Relaxed structures: Pmn21 Cu3AsS4(010) on Pnma GeSe(100)

2 cells of Cu3AsS4(010) on 5 of GeSe(100), with [001] along [011]; the film is strained by −0.4% and −3.0% in the plane and +1.6% along its normal. The learned potential PET-MAD placed the film on the substrate, for up to three pairs of terminations. DFT then relaxed up to 6 Å on each side of the interface, with the rest of the substrate held and the rest of the film rigid, and the same atoms of each slab alone.

The interface (16 As, 48 Cu, 50 Ge, 64 S and 50 Se atoms), relaxed in r2SCAN+rVV10:
228
Lattice="3.7854 4.5711 0 -11.3563 9.1422 0 0 0 64.8" pbc="T T F"
Ge -0.952 2.819 6.712
Ge -8.523 7.391 6.712
Ge -4.738 7.391 6.712
Ge -0.952 7.391 6.712
Ge -8.523 11.962 6.712
Se -2.842 4.536 6.924
Se 0.943 4.536 6.924
Se -10.413 9.107 6.924
Se -6.628 9.107 6.924
Se -2.842 9.107 6.924
Se -0.948 2.262 9.185
Se -4.734 6.833 9.185
Se -0.948 6.833 9.185
Se -8.519 11.404 9.185
Se -4.734 11.404 9.185
Ge -2.842 5.123 9.401
Ge 0.944 5.123 9.401
Ge -10.412 9.694 9.401
Ge -6.627 9.694 9.401
Ge -2.842 9.694 9.401
Ge -4.732 4.04 12.228
Ge -0.946 4.04 12.228
Ge 2.839 4.04 12.228
Ge -8.517 8.611 12.228
Ge -4.732 8.611 12.228
Se -2.839 2.337 12.496
Se 0.946 2.337 12.496
Se -6.625 6.908 12.496
Se -2.839 6.908 12.496
Se -6.625 11.479 12.496
Se -4.732 4.623 14.725
Se -0.946 4.623 14.725
Se 2.839 4.623 14.725
Se -8.517 9.194 14.725
Se -4.732 9.194 14.725
Ge 0.946 1.754 14.993
Ge -6.625 6.325 14.993
Ge -2.839 6.325 14.993
Ge 0.946 6.325 14.993
Ge -6.625 10.896 14.993
Ge -0.946 2.817 17.681
Ge -8.517 7.388 17.681
Ge -4.732 7.388 17.681
Ge -0.946 7.388 17.681
Ge -8.517 11.959 17.681
Se -2.839 4.519 17.948
Se 0.946 4.519 17.948
Se -10.41 9.091 17.948
Se -6.625 9.091 17.948
Se -2.839 9.091 17.948
Se -0.946 2.234 20.177
Se -4.732 6.805 20.177
Se -0.946 6.805 20.177
Se -8.517 11.376 20.177
Se -4.732 11.376 20.177
Ge -2.839 5.102 20.445
Ge 0.946 5.103 20.445
Ge -10.41 9.674 20.445
Ge -6.625 9.674 20.445
Ge -2.839 9.674 20.445
Ge -4.732 4.04 23.133
Ge -0.946 4.04 23.133
Ge 2.839 4.04 23.133
Ge -8.517 8.611 23.133
Ge -4.732 8.611 23.133
Se -2.839 2.337 23.401
Se 0.946 2.337 23.401
Se -6.625 6.908 23.401
Se -2.839 6.908 23.401
Se -6.625 11.479 23.401
Se -4.732 4.623 25.629
Se -0.946 4.623 25.629
Se 2.839 4.623 25.629
Se -8.517 9.194 25.629
Se -4.732 9.194 25.629
Ge 0.946 1.754 25.897
Ge -6.625 6.325 25.897
Ge -2.839 6.325 25.897
Ge 0.946 6.325 25.897
Ge -6.625 10.896 25.897
Ge -4.703 7.482 28.524
Se -6.643 9.141 28.747
Ge -8.496 11.956 28.682
Ge -0.917 2.838 28.762
Ge -8.499 7.421 28.815
Ge -0.953 7.41 28.78
Se -2.822 4.534 28.872
Se 0.979 4.548 28.983
Se -10.388 9.089 28.959
Se -2.817 9.138 29.136
Se -4.736 6.953 30.985
Se -8.448 11.344 31.155
Se -0.937 2.295 31.27
Ge -2.897 5.158 31.344
Se -0.927 6.806 31.263
Ge -6.618 9.554 31.302
Ge 0.967 5.101 31.473
Ge -10.392 9.711 31.463
Se -4.711 11.351 31.498
Ge -6.473 5.26 31.628
Cu -8.491 7.33 33.967
Cu -5.805 5.152 34.083
S -4.249 6.746 34.058
S -7.168 9.116 34.061
S 1.376 2.25 34.18
S -1.45 4.485 34.155
Cu 0.087 0.579 34.715
Cu -2.848 2.907 34.719
S -1.145 7.918 35.108
S -6.617 12.35 35.108
As -2.475 6.129 35.221
Cu -5.336 8.382 35.215
S -3.926 10.149 35.204
As -8.145 10.73 35.218
S 1.796 5.552 35.328
Cu 0.336 3.855 35.389
Cu -4.378 3.865 37.25
S -2.93 5.582 37.339
As -7.184 6.168 37.325
Cu -10.02 8.424 37.252
S -8.578 10.146 37.334
S -5.762 7.87 37.38
As -1.504 1.589 37.452
S -0.088 3.293 37.514
Cu 1.868 2.731 38.434
Cu -1.042 5.083 38.444
Cu -3.848 7.335 38.421
Cu -6.679 9.627 38.434
S 3.283 4.452 38.488
S 0.395 6.779 38.493
S -2.43 9.056 38.466
S -5.244 11.333 38.474
Cu -0.089 0.489 40.627
S 1.366 2.181 40.562
Cu -2.894 2.727 40.642
S -1.481 4.458 40.567
Cu -5.767 5.06 40.627
S -4.312 6.752 40.562
Cu -8.572 7.298 40.642
S -7.159 9.03 40.567
Cu 0.379 3.855 41.743
As -2.452 6.151 41.662
S -1.047 7.861 41.65
Cu -5.299 8.426 41.743
As -8.13 10.722 41.662
S -6.725 12.432 41.65
S 1.813 5.577 41.772
S -3.865 10.148 41.772
Cu -4.357 3.853 43.797
S -2.918 5.574 43.764
Cu -10.035 8.424 43.797
S -8.596 10.145 43.764
As -1.506 1.58 43.876
S -0.099 3.29 43.888
As -7.184 6.151 43.876
S -5.777 7.861 43.888
Cu 1.84 2.727 44.898
Cu -1.034 5.057 44.91
Cu -3.838 7.298 44.898
Cu -6.712 9.628 44.91
S 3.252 4.46 44.973
S 0.42 6.751 44.977
S -2.427 9.031 44.973
S -5.259 11.322 44.977
S 1.366 2.181 47.047
S -4.312 6.752 47.047
Cu -0.089 0.489 47.112
Cu -2.894 2.727 47.126
S -1.481 4.458 47.051
Cu -5.767 5.06 47.112
Cu -8.572 7.298 47.126
S -7.159 9.03 47.051
As -2.452 6.151 48.146
S -1.047 7.861 48.135
As -8.13 10.722 48.146
S -6.725 12.432 48.135
Cu 0.379 3.855 48.227
Cu -5.299 8.426 48.227
S 1.813 5.577 48.257
S -3.865 10.148 48.257
S -2.918 5.574 50.248
S -8.596 10.145 50.248
Cu -4.357 3.853 50.282
Cu -10.035 8.424 50.282
As -1.506 1.58 50.361
S -0.099 3.29 50.373
As -7.184 6.151 50.361
S -5.777 7.861 50.373
Cu 1.84 2.727 51.383
Cu -1.034 5.057 51.395
Cu -3.838 7.298 51.383
Cu -6.712 9.628 51.395
S 3.252 4.46 51.458
S 0.42 6.751 51.462
S -2.427 9.031 51.458
S -5.259 11.322 51.462
S 1.33 2.198 53.514
S -1.457 4.432 53.518
S -4.349 6.769 53.514
S -7.135 9.003 53.518
Cu -0.112 0.489 53.603
Cu -2.886 2.71 53.611
Cu -5.79 5.06 53.603
Cu -8.564 7.281 53.611
As -2.459 6.146 54.524
As -8.137 10.717 54.524
S -1.043 7.852 54.587
S -6.721 12.423 54.587
Cu 0.38 3.864 54.793
S 1.825 5.59 54.781
Cu -5.298 8.435 54.793
S -3.853 10.161 54.781
S -2.985 5.485 56.594
S -8.663 10.056 56.594
Cu -4.462 3.717 56.805
Cu -10.14 8.288 56.805
As -1.486 1.598 56.916
As -7.164 6.169 56.916
S -0.071 3.315 56.98
S -5.749 7.886 56.98
Cu 2.071 2.898 57.268
Cu -0.904 5.339 57.261
Cu -3.607 7.469 57.268
Cu -6.582 9.91 57.261
S 3.27 4.532 58.049
S -2.408 9.103 58.049
S 0.5 6.789 58.059
S -5.179 11.361 58.059

The strained slab of Pmn21 Cu3AsS4(010) alone (16 As, 48 Cu and 64 S atoms), relaxed in r2SCAN+rVV10:
128
Lattice="3.7854 4.5711 0 -11.3563 9.1422 0 0 0 38.4" pbc="T T F"
S 1.44 2.221 7.169
S -1.444 4.516 7.186
S -4.238 6.793 7.17
S -7.122 9.086 7.187
Cu 0.049 0.741 7.931
Cu -2.702 2.906 7.928
Cu -5.627 5.311 7.93
Cu -8.382 7.478 7.929
S -1.042 7.863 8.245
S -6.722 12.435 8.244
As -2.447 6.14 8.307
As -8.125 10.711 8.307
Cu 0.301 3.737 8.414
Cu -5.376 8.31 8.415
S 1.75 5.495 8.592
S -3.927 10.067 8.591
Cu -4.354 3.859 10.403
S -2.91 5.58 10.444
Cu -10.032 8.43 10.403
S -8.589 10.152 10.444
S -0.088 3.284 10.622
S -5.766 7.855 10.623
As -1.51 1.578 10.666
As -7.188 6.149 10.666
Cu 1.85 2.718 11.603
Cu -1.044 5.058 11.611
Cu -3.828 7.289 11.603
Cu -6.722 9.629 11.611
S 3.28 4.436 11.687
S 0.386 6.773 11.693
S -2.398 9.007 11.687
S -5.292 11.344 11.693
Cu -0.087 0.481 13.817
S 1.368 2.172 13.752
Cu -2.892 2.719 13.832
S -1.479 4.45 13.757
Cu -5.766 5.052 13.817
S -4.31 6.744 13.752
Cu -8.57 7.29 13.832
S -7.157 9.021 13.757
S -1.045 7.853 14.84
S -6.723 12.424 14.84
Cu 0.381 3.847 14.933
As -2.451 6.143 14.852
Cu -5.297 8.418 14.933
As -8.129 10.714 14.852
S 1.815 5.569 14.962
S -3.863 10.14 14.962
Cu -4.356 3.845 16.988
S -2.916 5.566 16.954
Cu -10.034 8.416 16.988
S -8.594 10.137 16.954
As -1.504 1.572 17.066
S -0.098 3.282 17.078
As -7.183 6.143 17.066
S -5.776 7.853 17.078
Cu 1.842 2.718 18.088
Cu -1.032 5.049 18.1
Cu -3.837 7.29 18.088
Cu -6.71 9.62 18.1
S 3.253 4.452 18.163
S 0.421 6.743 18.167
S -2.425 9.023 18.163
S -5.257 11.314 18.167
S 1.368 2.172 20.237
S -1.479 4.45 20.241
S -4.31 6.744 20.237
S -7.157 9.021 20.241
Cu -0.087 0.481 20.302
Cu -2.892 2.719 20.316
Cu -5.766 5.052 20.302
Cu -8.57 7.29 20.316
As -2.451 6.143 21.336
S -1.045 7.853 21.325
As -8.129 10.714 21.336
S -6.723 12.424 21.325
Cu 0.381 3.847 21.418
S 1.815 5.569 21.447
Cu -5.297 8.418 21.418
S -3.863 10.14 21.447
S -2.916 5.566 23.439
S -8.594 10.137 23.439
Cu -4.356 3.845 23.472
Cu -10.034 8.416 23.472
As -1.504 1.572 23.551
S -0.098 3.282 23.563
As -7.183 6.143 23.551
S -5.776 7.853 23.563
Cu 1.842 2.718 24.573
S 3.253 4.452 24.648
Cu -1.032 5.049 24.585
Cu -3.837 7.29 24.573
S -2.425 9.023 24.648
Cu -6.71 9.62 24.585
S 0.421 6.743 24.652
S -5.257 11.314 24.652
S 1.331 2.19 26.704
S -1.455 4.424 26.708
S -4.347 6.761 26.704
S -7.133 8.995 26.708
Cu -0.111 0.481 26.793
Cu -2.884 2.701 26.802
Cu -5.789 5.052 26.793
Cu -8.562 7.273 26.802
As -2.458 6.138 27.714
As -8.136 10.709 27.714
S -1.041 7.844 27.777
S -6.72 12.415 27.777
Cu 0.381 3.856 27.983
S 1.827 5.582 27.971
Cu -5.297 8.427 27.983
S -3.851 10.153 27.971
S -2.984 5.477 29.784
S -8.662 10.048 29.784
Cu -4.46 3.709 29.995
Cu -10.138 8.28 29.995
As -1.484 1.59 30.106
As -7.163 6.161 30.106
S -0.069 3.307 30.17
S -5.747 7.878 30.17
Cu 2.073 2.89 30.458
Cu -0.902 5.331 30.451
Cu -3.606 7.461 30.458
Cu -6.58 9.902 30.451
S 3.272 4.524 31.239
S 0.501 6.781 31.249
S -2.406 9.095 31.239
S -5.177 11.352 31.249
